Relaxed structures: GaAs0.6875P0.3125/Hg0.1875Zn0.1875Mg0.625S on GaAs(110)

Each layer is strained to the substrate's lattice, and an alloy is one quasirandom cell.

Bulk Hg0.1875Zn0.1875Mg0.625S, strained in its (110) plane (3 Hg, 10 Mg, 16 S and 3 Zn atoms), relaxed in r2SCAN+rVV10:
32
Lattice="7.9917 0 0 0 11.302 0 0 0 7.9629" pbc="T T T"
S 2.076 4.272 0.923
S 5.909 4.148 1.045
Mg 4.024 5.72 1.035
Hg 7.948 5.691 1.045
S 2.065 9.778 1.049
Hg 7.964 11.248 1.013
Mg 3.999 11.274 1.023
S 5.905 9.75 1.056
S 4.14 1.396 2.991
S 7.86 1.48 3.046
Hg 2.029 2.821 3.005
Zn 5.972 2.858 2.993
S 3.998 7.167 3.013
Zn 2.021 8.489 3.007
Zn 5.969 8.491 3.029
S 7.989 7.245 3.061
S 5.986 4.214 4.913
Mg 7.968 5.655 4.927
S 2.002 9.866 4.917
S 5.987 9.854 4.937
Mg 7.983 11.264 4.945
Mg 4.025 5.679 4.957
Mg 3.999 11.272 4.951
S 2.009 4.334 5.058
S 0.015 1.435 6.887
Mg 5.992 2.798 6.941
S 7.978 7.11 6.874
Mg 2.002 8.448 6.939
Mg 5.987 8.462 6.947
S 4.006 1.357 6.966
Mg 2.03 2.801 6.95
S 4.01 7.057 6.963

A superlattice of the two layers (22 As, 32 Ga, 6 Hg, 20 Mg, 10 P, 32 S and 6 Zn atoms), relaxed in r2SCAN:
128
Lattice="7.9917 0 0 0 11.302 0 0 0 31.616" pbc="T T T"
As 1.998 4.341 0.946
As 5.994 4.334 0.918
As 1.999 9.982 0.934
Ga 4.034 0.027 1.019
Ga 7.958 0.027 1.044
Ga 7.99 5.722 1.034
P 5.996 10.015 0.997
Ga 3.998 5.721 1.06
As 3.999 1.546 2.923
Ga 2.002 2.976 2.947
Ga 5.992 2.976 2.935
As 7.984 7.269 2.924
As 7.99 1.547 2.957
As 4.005 7.266 2.963
Ga 1.998 8.684 2.989
Ga 5.996 8.719 2.972
Ga 3.997 0.075 4.888
As 2 4.395 4.933
As 5.994 4.391 4.924
Ga 7.986 5.807 4.881
P 2.001 10.045 4.933
P 5.993 10.05 4.942
Ga 0 0.097 4.951
Ga 4.006 5.834 4.958
As 4.002 1.538 6.848
As 7.986 7.261 6.838
Ga 2.046 8.624 6.837
P 7.985 1.532 6.854
Ga 1.951 2.912 6.875
Ga 6.041 2.92 6.87
P 4.007 7.259 6.858
Ga 5.951 8.66 6.874
Ga 4.044 0.107 8.817
Ga 7.946 0.134 8.765
As 2 4.399 8.82
As 5.993 4.396 8.834
Ga 0 5.818 8.8
Ga 3.998 5.849 8.769
As 1.997 10.049 8.834
P 5.996 10.047 8.821
As 4.005 1.537 10.791
As 7.984 1.538 10.773
Ga 2.005 2.956 10.793
Ga 5.987 2.973 10.835
As 4.006 7.264 10.78
As 7.982 7.255 10.773
Ga 5.999 8.711 10.8
Ga 1.993 8.671 10.862
Ga 7.988 5.787 12.714
Ga -0.001 0.101 12.765
Ga 3.995 0.103 12.764
As 2.012 4.399 12.769
As 5.978 4.399 12.829
Ga 3.998 5.858 12.78
P 2.006 10.06 12.806
P 5.985 10.067 12.774
P 0.003 1.587 14.608
As 0 7.301 14.596
Ga 5.906 8.567 14.619
Ga 5.979 2.843 14.727
Ga 2.011 2.863 14.669
P 4 7.192 14.71
Ga 2.089 8.574 14.665
As 3.988 1.437 14.788
Hg 7.976 0.03 16.484
S 2.037 4.152 16.612
Hg 7.927 5.736 16.57
Mg 4.024 5.601 16.692
S 5.963 9.653 16.72
S 5.945 4.032 16.77
S 2.032 9.686 16.753
Mg 4.015 11.127 16.809
Hg 2 2.647 18.684
Zn 5.99 2.688 18.711
S 3.998 7.014 18.696
Zn 2.004 8.319 18.689
Zn 5.992 8.316 18.683
S 4.138 1.256 18.758
S 7.852 1.298 18.763
S 0.001 7.079 18.795
S 5.981 4.08 20.61
Mg 4.016 5.537 20.646
Mg 7.97 5.506 20.646
S 2.015 9.715 20.598
S 5.979 9.682 20.609
Mg 7.976 11.081 20.638
S 2.008 4.182 20.738
Mg 4.013 11.111 20.693
S 7.99 1.278 22.572
Mg 2.014 2.649 22.627
Mg 5.976 2.654 22.617
S 7.986 6.976 22.583
Mg 2.021 8.307 22.616
Mg 5.98 8.31 22.627
S 3.996 1.213 22.682
S 4.011 6.9 22.66
S 2.072 4.113 24.564
S 5.908 3.992 24.678
Hg 7.946 5.543 24.698
Mg 4.021 5.554 24.685
S 2.077 9.636 24.681
S 5.908 9.596 24.699
Mg 4.014 11.127 24.686
Hg 7.971 11.103 24.665
Hg 2.03 2.663 26.638
Zn 5.972 2.696 26.617
Zn 2.023 8.337 26.622
S 4.142 1.23 26.669
S 7.859 1.314 26.73
S 3.993 7 26.67
S 0.002 7.088 26.732
Zn 5.968 8.324 26.659
S 5.988 4.095 28.5
S 2.002 9.723 28.518
Mg 4.018 5.536 28.633
Mg 7.965 5.527 28.616
S 5.991 9.671 28.579
Mg 4.02 11.091 28.621
Mg 7.97 11.088 28.621
S 1.999 4.193 28.692
Mg 5.997 2.708 30.514
Mg 1.995 8.35 30.546
S 4.011 1.262 30.592
S 7.977 1.253 30.61
Mg 1.995 2.676 30.59
S 4.014 6.966 30.641
S 7.974 6.956 30.622
Mg 5.998 8.405 30.667
